Relaxed crystal structures

Ag2CuPtO4 (P2/m), relaxed in r2SCAN:
{"group": "P2/m", "cell": {"a": 6.395, "b": 3, "c": 6.294, "beta": 119.46}, "sites": [["Ag", "1a", 0, 0, 0], ["Ag", "1d", 0.5, 0, 0], ["Cu", "1c", 0, 0, 0.5], ["Pt", "1h", 0.5, 0.5, 0.5], ["O", "2m", 0.3676, 0, 0.2578], ["O", "2n", 0.2084, 0.5, 0.5419]]}

K3AgCoO4 (C2), relaxed in r2SCAN:
{"group": "C2", "cell": {"a": 12.655, "b": 6.499, "c": 5.515, "beta": 120.98}, "sites": [["Co", "2a", 0, 0, 0], ["K", "2a", 0, 0.5017, 0], ["Ag", "2b", 0, 0.1888, 0.5], ["K", "4c", 0.1856, 0.7935, 0.6129], ["O", "4c", 0.101, 0.169, 0.3055], ["O", "4c", 0.0888, 0.837, 0.9187]]}

Na3AgCoO4 (P1), relaxed in r2SCAN:
{"group": "P1", "cell": {"a": 5.658, "b": 5.67, "c": 5.416, "alpha": 60.81, "beta": 59.93, "gamma": 78.15}, "sites": [["Co", "1a", 0, 0, 0], ["O", "1a", 0.2359, 0.2941, 0.6631], ["O", "1a", 0.9864, 0.9439, 0.37], ["O", "1a", 0.6702, 0.1118, 1.0203], ["O", "1a", 0.0983, 0.7018, 0.9556], ["Ag", "1a", 0.6231, 0.1252, 0.5954], ["Na", "1a", 0.3765, 0.7446, 0.442], ["Na", "1a", 0.8537, 0.5458, 0.821], ["Na", "1a", 0.2392, 0.3034, 0.2176]]}

Cs3AgCoO4 (P1), relaxed in r2SCAN:
{"group": "P1", "cell": {"a": 7.05, "b": 6.689, "c": 7.06, "alpha": 56.33, "beta": 51.17, "gamma": 66.02}, "sites": [["Co", "1a", 0, 0, 0], ["O", "1a", 0.2156, 0.2353, 0.7738], ["O", "1a", 0.8833, 0.9424, 0.344], ["O", "1a", 0.7586, 0.1179, 0.9399], ["O", "1a", 0.136, 0.7248, 0.9645], ["Ag", "1a", 0.5483, 0.0951, 0.5498], ["Cs", "1a", 0.5873, 0.5584, 0.5748], ["Cs", "1a", 0.8323, 0.619, 0.8846], ["Cs", "1a", 0.2038, 0.1806, 0.2918]]}

Cs4AgHgO4 (Cmmm), relaxed in r2SCAN:
{"group": "Cmmm", "cell": {"a": 14.548, "b": 6.165, "c": 6.167}, "sites": [["Ag", "2a", 0, 0, 0], ["Hg", "2c", 0.5, 0, 0.5], ["O", "4g", 0.1335, 0, 0], ["O", "4h", 0.3647, 0, 0.5], ["Cs", "4g", 0.3412, 0, 0], ["Cs", "4h", 0.1618, 0, 0.5]]}

Ag2FeCrO4 (P2/m), relaxed in r2SCAN:
{"group": "P2/m", "cell": {"a": 5.191, "b": 3.005, "c": 6.447, "beta": 105.31}, "sites": [["Fe", "1a", 0, 0, 0], ["Cr", "1e", 0.5, 0.5, 0], ["Ag", "1g", 0.5, 0, 0.5], ["Ag", "1f", 0, 0.5, 0.5], ["O", "2m", 0.3932, 0, 0.1629], ["O", "2n", 0.8816, 0.5, 0.164]]}

K3AgNiO3 (I4mm), relaxed in r2SCAN:
{"group": "I4mm", "cell": {"a": 3.927, "c": 20.892}, "sites": [["K", "2a", 0, 0, 0], ["K", "2a", 0, 0, 0.1937], ["K", "2a", 0, 0, 0.3885], ["Ag", "2a", 0, 0, 0.7847], ["Ni", "2a", 0, 0, 0.6035], ["O", "2a", 0, 0, 0.5237], ["O", "2a", 0, 0, 0.6852], ["O", "2a", 0, 0, 0.878]]}

Cs3AgNiO3 (I4mm), relaxed in r2SCAN:
{"group": "I4mm", "cell": {"a": 4.428, "c": 21.555}, "sites": [["O", "2a", 0, 0, 0], ["Ni", "2a", 0, 0, 0.0773], ["O", "2a", 0, 0, 0.1562], ["Ag", "2a", 0, 0, 0.2521], ["O", "2a", 0, 0, 0.3426], ["Cs", "2a", 0, 0, 0.4732], ["Cs", "2a", 0, 0, 0.6648], ["Cs", "2a", 0, 0, 0.8551]]}

Cs4AgHgO4 (C2/m), relaxed in r2SCAN:
{"group": "C2/m", "cell": {"a": 15.125, "b": 4.423, "c": 8.699, "beta": 106.62}, "sites": [["Ag", "2a", 0, 0, 0], ["Hg", "2c", 0, 0, 0.5], ["O", "4i", 0.1342, 0, 0.0667], ["O", "4i", 0.1356, 0, 0.5687], ["Cs", "4i", 0.3425, 0, 0.1669], ["Cs", "4i", 0.3377, 0, 0.6727]]}
